Relaxed structures from a DFT study of these cases:
- an O vacancy with added 2 F near the interface of amorphous HfO2 on amorphous InGa3Zn2O8
- an O vacancy near the interface of amorphous HfO2 on amorphous InGa3Zn2O8

They can include metastable forms and reference structures, such as a clean host or a free molecule. Learned potentials proposed many of the starting structures, and made any amorphous part.

A periodic cell (F2Ga30Hf40In10O159Zn20), relaxed in HSE06:
261
Lattice="11 0 0 0 11 0 0 0 25.96" pbc="T T T"
O 6.306 8.4 0.013
Ga 0.88 4.833 0.174
O 0.702 1.34 0.384
Ga 1.835 9.351 0.569
O 4.531 5.731 0.724
O 4.294 10.983 0.697
O 10.304 5.827 0.935
O 0.517 8.086 0.863
O 3.47 8.444 0.905
Zn 4.819 1.873 1.029
In 9.812 2.447 1.111
O 7.755 9.959 1.307
Zn 7.353 0.842 1.714
O 1.851 5.507 1.656
O 7.206 5.838 1.706
Zn 7.105 7.961 1.778
In 9.823 9.795 1.829
O 1.082 10.369 1.954
Ga 1.446 1.284 2.144
Zn 5.754 4.559 2.114
Ga 4.525 9.762 2.112
O 3.191 2.026 2.205
O 6.278 2.602 2.158
Ga 0.538 6.761 2.269
O 0.624 3.022 2.389
In 3.489 6.762 2.443
O 9.035 7.763 2.352
O 9.391 0.856 2.475
Ga 8.916 5.614 2.544
O 8.946 3.725 2.561
Zn 2.643 3.843 2.7
O 5.239 8.068 2.861
O 5.794 0.041 2.983
O 1.748 7.843 3.143
O 4.249 4.919 3.367
O 10.616 5.788 3.547
O 3.368 10.149 3.495
Zn 7.612 2.849 3.647
Zn 4.063 0.992 3.73
Ga 1.531 9.648 3.734
Ga 0.171 4.059 3.884
O 10.307 9.629 3.968
O 1.188 0.748 4.084
O 8.206 6.044 4.304
In 10.098 0.773 4.507
In 9.052 7.957 4.495
Ga 6.754 10.646 4.476
O 1.908 4.282 4.553
Ga 5.442 7.883 4.718
O 7.099 8.881 4.683
O 8.025 0.969 4.937
O 3.484 6.912 4.887
O 10.259 2.95 5.029
O 6.609 3.574 5.078
Ga 3.463 5.071 5.153
O 3.686 1.954 5.29
Ga 7.219 5.196 5.551
O 1.61 9.302 5.584
O 5.902 6.441 5.715
O 5.865 0.228 5.975
In 1.903 1.248 6.029
Ga 2.767 8.037 6.131
Zn 5.065 2.921 6.158
O 4.575 8.702 6.346
O 9.725 7.901 6.451
O 10.792 0.313 6.553
Zn 0.021 9.307 6.701
Ga 7.424 1.111 6.766
Ga 10.434 3.397 6.8
O 4.068 4.542 6.823
Ga 4.736 10.387 7.128
O 1.033 2.629 7.318
O 10.521 5.145 7.271
O 7.928 5.194 7.275
O 3.017 0.004 7.397
Zn 5.648 7.226 7.417
O 6.289 2.327 7.569
O 9.061 2.327 7.551
Ga 9.09 6.628 7.617
O 2.026 7.455 7.704
O 8.276 10.754 7.765
Ga 9.879 0.64 8.174
Zn 0.897 5.917 8.248
O 7.383 7.66 8.222
O 5.756 10.422 8.636
In 7.661 3.611 8.668
O 0.395 9.81 8.668
Ga 4.184 4.686 8.755
O 4.512 6.671 8.881
Ga 7.415 9.422 8.856
Ga 2.188 10.353 8.916
Zn 1.762 2.66 9.028
Zn 5.395 1.605 9.21
O 3.739 2.912 9.173
O 10.162 6.895 9.203
Ga 2.822 7.414 9.448
O 5.986 4.657 9.543
O 2.338 5.489 9.566
O 3.437 9.195 9.611
O 1.922 0.794 9.978
O 9.856 0.982 9.994
Ga 10.696 8.686 10.008
O 7.139 2.064 10.07
O 8.916 9.302 10.113
In 6.265 6.648 10.207
O 8.832 4.16 10.433
O 6.375 8.825 10.484
O 1.312 7.846 10.598
O 1.06 3.182 10.737
Ga 9.504 5.871 10.668
Ga 4.844 9.931 10.695
O 4.741 0.754 10.791
Ga 8.275 0.949 10.989
Zn 0.433 0.426 11.094
O 8.095 6.856 11.177
In 3.216 2.019 11.297
Ga 1.775 4.852 11.336
Zn 7.2 3.479 11.547
O 3.428 4.053 11.723
O 10.951 5.392 11.658
Ga 7.917 8.793 11.667
O 5.007 6.724 11.871
O 0.038 9.583 11.858
In 10.231 3.156 12.034
O 7.628 10.665 12.13
O 4.526 9.494 12.44
O 8.276 2.083 12.497
Ga 4.62 5.113 12.533
Ga 1.092 8.05 12.505
O 10.871 1.254 12.722
O 2.068 6.352 12.803
O 6.114 4.126 12.893
O 2.636 1.019 13.004
Zn 5.641 8.107 13.185
O 1.091 3.687 13.35
O 7.557 8.26 13.381
O 10.544 7.426 13.454
Zn 10.328 10.455 13.452
Zn 3.357 10.303 13.64
O 9.49 4.345 13.664
Hf 0.204 5.518 13.831
Hf 7.252 0.733 13.992
O 2.064 8.672 14.056
Hf 1.303 1.907 14.225
O 5.498 1.898 14.398
O 4.265 5.25 14.396
Zn 8.873 7.434 14.501
Hf 3.154 6.984 14.714
O 8.819 10.61 14.665
Hf 5.65 3.876 14.923
O 4.938 7.945 14.98
O 0.483 10.968 15.129
O 10.591 2.373 15.303
O 1.627 5.777 15.297
O 6.063 10.59 15.281
O 8.068 2.025 15.371
Hf 9.165 3.853 15.649
O 7.217 4.879 15.58
O 10.078 5.751 15.618
O 3.235 10.63 15.572
O 2.555 2.432 15.692
Hf 9.697 0.794 16.074
Hf 4.615 1.028 16.087
Hf 1.554 9.534 16.23
O 7.938 7.624 16.259
Hf 6.156 8.863 16.441
O 2.75 7.78 16.595
O 4.964 3.228 16.683
O 10.979 8.047 16.686
Hf 0.617 6.089 17.02
O 0.209 3.922 17.152
Hf 7.229 5.915 17.424
Hf 2.102 3.095 17.517
O 5.542 7.112 17.51
O 10.271 10.367 17.467
O 6.015 1.047 17.589
O 8.652 4.391 17.57
Hf 9.278 8.523 17.79
O 7.609 9.725 17.76
O 3.544 1.497 17.856
O 9.521 1.802 17.87
O 2.227 5.169 17.897
O 5.016 9.578 17.97
O 2.144 9.992 18.007
Hf 3.744 7.992 18.445
O 1.114 1.672 18.618
F 6.171 4.606 18.618
Hf 5.286 2.627 18.711
O 8.353 6.908 18.737
Hf 10.065 3.613 18.881
O 10.782 5.769 18.923
O 1.781 7.553 19.129
Hf 10.272 0.43 19.216
F 3.383 3.542 19.168
Hf 6.59 10.907 19.21
Hf 2.784 0.382 19.381
O 10.243 8.478 19.556
O 7.08 1.995 19.671
O 3.973 6.351 19.743
Hf 1.832 5.64 19.895
O 4.749 0.952 20.011
O 3.402 9.411 20.137
O 8.531 10.727 20.06
O 0.797 3.88 20.216
O 8.815 4.487 20.254
O 0.903 10.82 20.336
O 10.002 2.042 20.424
Hf 9.516 6.445 20.488
Hf 1.033 8.775 20.587
O 5.257 3.455 20.698
O 6.256 9.768 20.931
O 2.568 1.744 21.098
Hf 7.415 3.253 21.241
O 0.457 6.777 21.293
O 8.164 7.707 21.349
Hf 4.704 5.384 21.408
Hf 0.696 2.257 21.464
O 2.652 5.516 21.77
Hf 8.22 9.655 21.811
O 6.714 5.068 21.921
Hf 4.479 9.08 21.891
Hf 4.373 1.99 22.042
O 10.359 9.446 21.985
O 5.327 7.213 22.088
O 2.373 8.404 22.172
O 9.213 5.752 22.532
O 6.334 2.027 22.608
O 4.328 10.98 22.563
O 8.669 2.846 22.856
O 4.252 3.947 22.956
Hf 7.317 6.737 22.982
O 0.54 3.433 23.071
Hf 1.663 6.754 23.097
O 0.536 0.919 23.206
O 7.191 8.78 23.446
O 8.762 10.756 23.514
Hf 9.734 4.282 23.772
Hf 10.758 10.153 23.779
O 0.417 8.2 24.008
O 4.31 8.936 24.041
O 3.249 1.701 24.072
O 3.163 6.338 24.388
Hf 7.186 2.226 24.465
O 0.344 5.775 24.507
O 5.839 5.958 24.472
Hf 3.987 10.859 24.609
Hf 1.337 2.16 24.659
O 6.142 0.315 24.786
O 8.448 6.778 24.785
Hf 4.182 4.474 24.863
O 8.11 3.986 25.011
O 1.961 10.296 24.974
Hf 7.561 9.936 25.14
O 5.489 3.018 25.448
Hf 10.238 7.344 25.399
Hf 4.673 7.455 25.354
O 10.717 3.467 25.488
O 2.362 3.817 25.485
O 9.676 9.428 25.521
Zn 7.287 5.517 25.796
O 8.306 1.336 25.913

A periodic cell (F2Ga30Hf40In10O159Zn20), relaxed in HSE06:
261
Lattice="11 0 0 0 11 0 0 0 25.96" pbc="T T T"
O 6.287 8.449 0.023
Ga 0.895 4.862 0.149
O 0.717 1.358 0.374
Ga 1.836 9.375 0.563
O 4.529 5.76 0.729
O 4.291 10.997 0.688
O 10.315 5.849 0.909
O 0.523 8.102 0.854
O 3.463 8.467 0.907
Zn 4.82 1.884 1.022
In 9.827 2.466 1.11
O 7.776 9.97 1.306
O 1.853 5.515 1.647
Zn 7.366 0.853 1.722
O 7.205 5.858 1.707
Zn 7.107 7.98 1.776
In 9.834 9.804 1.832
O 1.08 10.384 1.952
Ga 1.449 1.293 2.145
Zn 5.748 4.576 2.095
Ga 4.526 9.774 2.108
O 3.193 2.038 2.202
O 6.277 2.613 2.152
Ga 0.536 6.769 2.256
O 0.622 3.024 2.394
In 3.488 6.771 2.449
O 9.037 7.765 2.36
O 9.396 0.872 2.477
O 8.942 3.742 2.548
Ga 8.912 5.63 2.548
Zn 2.642 3.856 2.693
O 5.235 8.078 2.864
O 5.8 0.047 2.982
O 1.744 7.851 3.138
O 4.252 4.921 3.364
O 10.618 5.79 3.532
O 3.367 10.164 3.49
Zn 7.607 2.873 3.638
Zn 4.07 1.005 3.725
Ga 1.532 9.655 3.734
Ga 0.171 4.064 3.888
O 10.309 9.633 3.97
O 1.187 0.751 4.087
O 8.21 6.04 4.315
In 10.095 0.779 4.512
O 1.909 4.287 4.548
In 9.049 7.96 4.5
Ga 6.749 10.644 4.482
Ga 5.442 7.879 4.722
O 7.096 8.879 4.683
O 8.024 0.956 4.95
O 3.483 6.909 4.883
O 10.246 2.957 5.026
O 6.616 3.565 5.09
Ga 3.469 5.064 5.153
O 3.693 1.958 5.291
Ga 7.22 5.191 5.562
O 1.608 9.297 5.584
O 5.902 6.437 5.719
O 5.863 0.213 5.989
In 1.911 1.244 6.023
Ga 2.762 8.029 6.13
Zn 5.072 2.914 6.174
O 4.571 8.69 6.354
O 9.719 7.892 6.454
O 10.787 0.31 6.558
Zn 0.011 9.304 6.691
Ga 7.426 1.096 6.777
Ga 10.426 3.388 6.801
O 4.073 4.54 6.826
Ga 4.734 10.373 7.141
O 1.038 2.634 7.297
O 10.511 5.135 7.277
O 7.92 5.181 7.29
Zn 5.643 7.21 7.428
O 3.013 10.995 7.392
O 6.291 2.308 7.585
O 9.063 2.315 7.565
Ga 9.08 6.621 7.623
O 2.018 7.439 7.698
O 8.269 10.739 7.784
Ga 9.876 0.621 8.187
O 7.38 7.649 8.227
Zn 0.89 5.902 8.251
In 7.658 3.593 8.688
O 0.371 9.8 8.666
O 5.747 10.399 8.658
Ga 4.182 4.673 8.764
O 4.511 6.66 8.898
Ga 7.408 9.402 8.876
Ga 2.169 10.333 8.9
Zn 1.769 2.643 9.003
Zn 5.397 1.592 9.235
O 3.742 2.891 9.162
O 10.15 6.888 9.208
Ga 2.81 7.399 9.442
O 5.982 4.636 9.548
O 2.338 5.474 9.561
O 3.424 9.179 9.585
O 1.912 0.774 9.961
O 9.845 0.969 10.011
Ga 10.677 8.678 10.012
O 7.134 2.053 10.1
O 8.896 9.293 10.139
In 6.26 6.618 10.226
O 8.822 4.144 10.46
O 6.359 8.79 10.506
O 1.298 7.837 10.594
O 1.088 3.159 10.719
Ga 9.505 5.859 10.678
Ga 4.828 9.906 10.682
O 4.729 0.729 10.811
Ga 8.259 0.913 11.004
Zn 0.436 0.418 11.096
O 8.095 6.838 11.19
In 3.196 2.011 11.279
Ga 1.797 4.829 11.337
Zn 7.229 3.465 11.6
O 10.968 5.362 11.629
O 3.455 4.037 11.706
Ga 7.902 8.77 11.702
O 5.066 6.611 11.928
O 0.023 9.578 11.857
In 10.257 3.128 12.021
O 7.588 10.642 12.15
O 4.444 9.407 12.403
O 8.286 2.038 12.52
Ga 1.058 8.028 12.496
Ga 4.661 5.008 12.604
O 10.904 1.255 12.729
O 2.07 6.332 12.798
O 2.645 1.042 13.005
O 6.09 3.932 12.993
Zn 5.619 8.073 13.165
O 1.107 3.675 13.309
O 10.507 7.378 13.405
O 7.54 8.212 13.412
Zn 10.322 10.48 13.442
O 9.498 4.32 13.638
Zn 3.277 10.28 13.559
Hf 0.198 5.491 13.803
Hf 7.257 0.762 14.016
O 2.004 8.641 14.052
Hf 1.347 1.938 14.265
O 4.26 5.181 14.449
Zn 8.828 7.283 14.506
O 8.81 10.654 14.647
Hf 3.112 6.929 14.686
O 5.463 1.842 14.783
O 4.908 7.861 14.954
Hf 5.668 3.855 15.068
O 0.453 10.978 15.132
O 6.139 10.436 15.189
O 10.602 2.392 15.296
O 1.593 5.743 15.287
O 8.078 2.049 15.381
O 7.293 4.944 15.472
O 3.107 10.633 15.471
Hf 9.162 3.876 15.646
O 10.06 5.758 15.591
O 2.496 2.683 15.703
Hf 9.705 0.813 16.069
Hf 4.704 0.558 16.242
Hf 1.475 9.501 16.201
O 7.917 7.539 16.284
Hf 6.184 8.716 16.35
O 2.665 7.758 16.554
O 10.914 8.045 16.691
Hf 0.587 6.112 17.006
O 5.482 3.962 17.069
O 0.158 3.951 17.166
Hf 2.07 3.155 17.543
Hf 7.057 5.732 17.477
O 4.843 9.743 17.515
O 10.204 10.344 17.459
O 6.14 1.153 17.618
O 8.559 4.321 17.59
O 5.488 7.181 17.566
O 3.664 1.614 17.772
Hf 9.171 8.462 17.805
O 7.51 9.658 17.837
O 9.559 1.805 17.875
O 2.198 5.218 17.892
O 2.191 10.002 17.941
Hf 3.682 8.088 18.38
O 1.181 1.61 18.555
Hf 5.362 2.73 18.735
O 8.284 6.828 18.73
Hf 10.039 3.624 18.893
O 10.755 5.789 18.919
F 3.438 3.604 19.135
O 1.743 7.627 19.12
Hf 10.35 0.43 19.18
F 6.335 4.902 19.226
Hf 6.704 0.038 19.256
Hf 2.857 0.405 19.317
O 10.162 8.45 19.573
O 7.15 2.091 19.701
O 3.91 6.418 19.712
Hf 1.826 5.701 19.88
O 4.814 0.958 19.959
O 3.606 9.453 20.017
O 0.867 3.871 20.129
O 8.597 10.794 20.081
O 8.877 4.475 20.329
O 0.982 10.78 20.281
O 10.093 2.038 20.404
Hf 9.469 6.454 20.474
Hf 0.934 8.77 20.606
O 5.231 3.419 20.742
O 6.316 9.833 20.919
O 2.613 1.732 21.046
Hf 7.407 3.318 21.297
Hf 4.717 5.415 21.322
O 0.433 6.766 21.302
Hf 0.757 2.299 21.442
O 8.159 7.735 21.369
O 2.671 5.542 21.748
Hf 4.522 9.104 21.839
Hf 8.237 9.683 21.816
O 6.688 5.086 21.984
O 5.335 7.232 22.047
O 10.378 9.475 21.984
Hf 4.379 2.009 22.069
O 2.396 8.426 22.075
O 6.343 2.044 22.634
O 9.181 5.784 22.572
O 4.353 10.987 22.551
O 8.682 2.855 22.866
O 4.247 3.982 22.945
O 0.567 3.464 23.048
Hf 7.307 6.774 23.003
Hf 1.697 6.787 23.075
O 0.566 0.946 23.185
O 7.167 8.829 23.436
O 8.788 10.77 23.52
Hf 9.754 4.294 23.758
Hf 10.789 10.188 23.788
O 0.451 8.233 23.987
O 4.3 8.94 24.019
O 3.265 1.709 24.055
O 3.165 6.364 24.387
Hf 7.193 2.256 24.485
O 0.358 5.801 24.478
O 5.843 6.001 24.487
Hf 4.004 10.858 24.595
Hf 1.355 2.182 24.653
O 6.155 0.334 24.797
Hf 4.196 4.508 24.842
O 8.431 6.878 24.816
O 8.127 4.027 25.005
O 1.962 10.319 24.965
Hf 7.577 9.954 25.14
O 5.495 3.047 25.449
Hf 10.258 7.37 25.378
Hf 4.667 7.485 25.364
O 10.735 3.485 25.475
O 2.377 3.838 25.465
O 9.709 9.462 25.52
Zn 7.312 5.557 25.796
O 8.318 1.362 25.92
